Relaxed surfaces of Zr5Ga4Si (Cmcm)

Miller indices refer to the conventional cell with roughly a = 3.9 Å, b = 51.3 Å, c = 3.8 Å. A slab's termination, or an adsorbate's site, needn't be the most stable one. Unless it was free, the lattice is the bulk crystal's, which may come from another functional.

A (010) slab (8 Ga, 2 Si and 10 Zr atoms), relaxed in r2SCAN:
20
Lattice="3.8133 0 0 0 3.8989 0 0 0 38.2412" pbc="T T F"
Zr 0.953 0 7.705
Ga 2.86 1.949 8.062
Ga 0.953 1.949 9.821
Zr 2.86 0 10.422
Zr 0.953 1.949 12.62
Ga 2.86 0 13.267
Ga 0.953 0 14.901
Zr 2.86 1.949 15.579
Zr 0.953 0 17.716
Si 2.86 1.949 18.319
Si 0.953 1.949 19.922
Zr 2.86 0 20.525
Zr 0.953 1.949 22.662
Ga 2.86 0 23.34
Ga 0.953 0 24.975
Zr 2.86 1.949 25.621
Zr 0.953 0 27.82
Ga 2.86 1.949 28.42
Ga 0.953 1.949 30.18
Zr 2.86 0 30.537

A (010) slab with Ga4Zr4 beyond the crystal's formula (12 Ga, 2 Si and 14 Zr atoms), relaxed in r2SCAN:
28
Lattice="3.8133 0 0 0 3.8989 0 0 0 48.4866" pbc="T T F"
Zr 0.953 0 7.706
Ga 2.86 1.949 8.061
Ga 0.953 1.949 9.822
Zr 2.86 0 10.421
Zr 0.953 1.949 12.623
Ga 2.86 0 13.271
Ga 0.953 0 14.911
Zr 2.86 1.949 15.576
Zr 0.953 0 17.735
Ga 2.86 1.949 18.394
Ga 0.953 1.949 20.029
Zr 2.86 0 20.698
Zr 0.953 1.949 22.844
Si 2.86 0 23.44
Si 0.953 0 25.046
Zr 2.86 1.949 25.643
Zr 0.953 0 27.788
Ga 2.86 1.949 28.458
Ga 0.953 1.949 30.093
Zr 2.86 0 30.752
Zr 0.953 1.949 32.91
Ga 2.86 0 33.575
Ga 0.953 0 35.215
Zr 2.86 1.949 35.864
Zr 0.953 0 38.066
Ga 2.86 1.949 38.665
Ga 0.953 1.949 40.426
Zr 2.86 0 40.781

A (010) slab with Ga8Zr8 beyond the crystal's formula (16 Ga, 2 Si and 18 Zr atoms), relaxed in r2SCAN:
36
Lattice="3.8133 0 0 0 3.8989 0 0 0 58.7395" pbc="T T F"
Zr 0.953 0 7.702
Ga 2.86 1.949 8.059
Ga 0.953 1.949 9.818
Zr 2.86 0 10.419
Zr 0.953 1.949 12.621
Ga 2.86 0 13.269
Ga 0.953 0 14.909
Zr 2.86 1.949 15.575
Zr 0.953 0 17.736
Ga 2.86 1.949 18.399
Ga 0.953 1.949 20.039
Zr 2.86 0 20.696
Zr 0.953 1.949 22.865
Ga 2.86 0 23.517
Ga 0.953 0 25.156
Zr 2.86 1.949 25.823
Zr 0.953 0 27.971
Si 2.86 1.949 28.566
Si 0.953 1.949 30.173
Zr 2.86 0 30.769
Zr 0.953 1.949 32.917
Ga 2.86 0 33.583
Ga 0.953 0 35.222
Zr 2.86 1.949 35.875
Zr 0.953 0 38.043
Ga 2.86 1.949 38.7
Ga 0.953 1.949 40.34
Zr 2.86 0 41.004
Zr 0.953 1.949 43.165
Ga 2.86 0 43.83
Ga 0.953 0 45.47
Zr 2.86 1.949 46.119
Zr 0.953 0 48.321
Ga 2.86 1.949 48.921
Ga 0.953 1.949 50.681
Zr 2.86 0 51.037

A (010) slab with Ga2SiZr3 beyond the crystal's formula (22 Ga, 6 Si and 28 Zr atoms), relaxed in r2SCAN:
56
Lattice="3.8133 0 0 0 7.7978 0 0 0 48.4866" pbc="T T F"
Zr 0.953 3.963 7.72
Zr 0.953 7.734 7.72
Ga 2.86 1.949 8.003
Si 2.86 5.848 8.163
Ga 0.953 1.949 9.797
Ga 0.953 5.848 9.912
Zr 2.86 0.006 10.398
Zr 2.86 3.893 10.398
Zr 0.953 1.949 12.604
Zr 0.953 5.848 12.661
Ga 2.86 0.007 13.261
Ga 2.86 3.892 13.261
Ga 0.953 0.007 14.909
Ga 0.953 3.892 14.909
Zr 2.86 1.949 15.575
Zr 2.86 5.848 15.567
Zr 0.953 0.001 17.729
Zr 0.953 3.898 17.729
Ga 2.86 1.949 18.392
Ga 2.86 5.848 18.389
Ga 0.953 1.949 20.027
Ga 0.953 5.848 20.024
Zr 2.86 0 20.698
Zr 2.86 3.899 20.698
Zr 0.953 1.949 22.842
Zr 0.953 5.848 22.841
Si 2.86 0 23.44
Si 2.86 3.899 23.44
Si 0.953 0 25.046
Si 0.953 3.899 25.046
Zr 2.86 1.949 25.645
Zr 2.86 5.848 25.645
Zr 0.953 0 27.789
Zr 0.953 3.899 27.789
Ga 2.86 1.949 28.46
Ga 2.86 5.848 28.462
Ga 0.953 1.949 30.094
Ga 0.953 5.848 30.098
Zr 2.86 0.001 30.757
Zr 2.86 3.898 30.757
Zr 0.953 1.949 32.912
Zr 0.953 5.848 32.92
Ga 2.86 0.007 33.577
Ga 2.86 3.892 33.577
Ga 0.953 0.007 35.226
Ga 0.953 3.892 35.226
Zr 2.86 5.848 35.825
Zr 2.86 1.949 35.883
Zr 0.953 0.006 38.088
Zr 0.953 3.893 38.088
Ga 2.86 5.848 38.575
Ga 2.86 1.949 38.689
Si 0.953 5.848 40.324
Ga 0.953 1.949 40.484
Zr 2.86 3.963 40.766
Zr 2.86 7.734 40.766

A (010) slab with Ga6Zr6 beyond the crystal's formula (30 Ga, 6 Si and 36 Zr atoms), relaxed in r2SCAN:
72
Lattice="3.8133 0 0 0 7.7978 0 0 0 58.7395" pbc="T T F"
Zr 0.953 3.963 7.727
Zr 0.953 7.734 7.727
Ga 2.86 1.949 8.01
Si 2.86 5.848 8.17
Ga 0.953 1.949 9.803
Ga 0.953 5.848 9.917
Zr 2.86 0.007 10.403
Zr 2.86 3.892 10.403
Zr 0.953 1.949 12.609
Zr 0.953 5.848 12.666
Ga 2.86 0.007 13.264
Ga 2.86 3.892 13.264
Ga 0.953 0.007 14.913
Ga 0.953 3.892 14.913
Zr 2.86 1.949 15.578
Zr 2.86 5.848 15.569
Zr 0.953 0.001 17.735
Zr 0.953 3.898 17.735
Ga 2.86 1.949 18.401
Ga 2.86 5.848 18.396
Ga 0.953 1.949 20.04
Ga 0.953 5.848 20.037
Zr 2.86 -0.001 20.697
Zr 2.86 3.899 20.697
Zr 0.953 1.949 22.865
Zr 0.953 5.848 22.864
Ga 2.86 0 23.517
Ga 2.86 3.899 23.517
Ga 0.953 0 25.156
Ga 0.953 3.899 25.156
Zr 2.86 1.949 25.822
Zr 2.86 5.848 25.822
Zr 0.953 0 27.971
Zr 0.953 3.899 27.971
Si 2.86 1.949 28.566
Si 2.86 5.848 28.566
Si 0.953 1.949 30.173
Si 0.953 5.848 30.174
Zr 2.86 0 30.769
Zr 2.86 3.899 30.769
Zr 0.953 1.949 32.917
Zr 0.953 5.848 32.917
Ga 2.86 0 33.583
Ga 2.86 3.899 33.583
Ga 0.953 0 35.222
Ga 0.953 3.899 35.222
Zr 2.86 1.949 35.876
Zr 2.86 5.848 35.875
Zr 0.953 0.001 38.042
Zr 0.953 3.898 38.042
Ga 2.86 1.949 38.703
Ga 2.86 5.848 38.7
Ga 0.953 1.949 40.343
Ga 0.953 5.848 40.339
Zr 2.86 3.9 41.004
Zr 2.86 7.797 41.004
Zr 0.953 1.949 43.17
Zr 0.953 5.848 43.162
Ga 2.86 3.906 43.827
Ga 2.86 7.791 43.827
Ga 0.953 3.906 45.475
Ga 0.953 7.791 45.475
Zr 2.86 1.949 46.073
Zr 2.86 5.848 46.13
Zr 0.953 3.906 48.336
Zr 0.953 7.791 48.336
Ga 2.86 1.949 48.822
Ga 2.86 5.848 48.936
Si 0.953 1.949 50.57
Ga 0.953 5.848 50.73
Zr 2.86 0.064 51.013
Zr 2.86 3.835 51.013

A (010) slab with Ga2Si3Zr5 beyond the crystal's formula (14 Ga, 6 Si and 20 Zr atoms), relaxed in r2SCAN:
40
Lattice="3.8133 0 0 0 7.7978 0 0 0 38.2412" pbc="T T F"
Zr 0.953 3.963 7.726
Zr 0.953 7.733 7.726
Ga 2.86 1.949 8.008
Si 2.86 5.848 8.17
Ga 0.953 1.949 9.803
Ga 0.953 5.848 9.918
Zr 2.86 0.006 10.404
Zr 2.86 3.893 10.404
Zr 0.953 1.949 12.605
Zr 0.953 5.848 12.664
Ga 2.86 0.007 13.262
Ga 2.86 3.892 13.262
Ga 0.953 0.008 14.904
Ga 0.953 3.891 14.904
Zr 2.86 1.949 15.584
Zr 2.86 5.848 15.573
Zr 0.953 0.002 17.716
Zr 0.953 3.896 17.716
Si 2.86 1.949 18.325
Si 2.86 5.848 18.314
Si 0.953 1.949 19.927
Si 0.953 5.848 19.917
Zr 2.86 3.901 20.526
Zr 2.86 7.795 20.526
Zr 0.953 1.949 22.668
Zr 0.953 5.848 22.657
Ga 2.86 3.907 23.338
Ga 2.86 7.79 23.338
Ga 0.953 3.906 24.979
Ga 0.953 7.791 24.979
Zr 2.86 1.949 25.577
Zr 2.86 5.848 25.636
Zr 0.953 3.905 27.838
Zr 0.953 7.792 27.838
Ga 2.86 1.949 28.323
Ga 2.86 5.848 28.438
Si 0.953 1.949 30.072
Ga 0.953 5.848 30.233
Zr 2.86 0.064 30.515
Zr 2.86 3.835 30.515
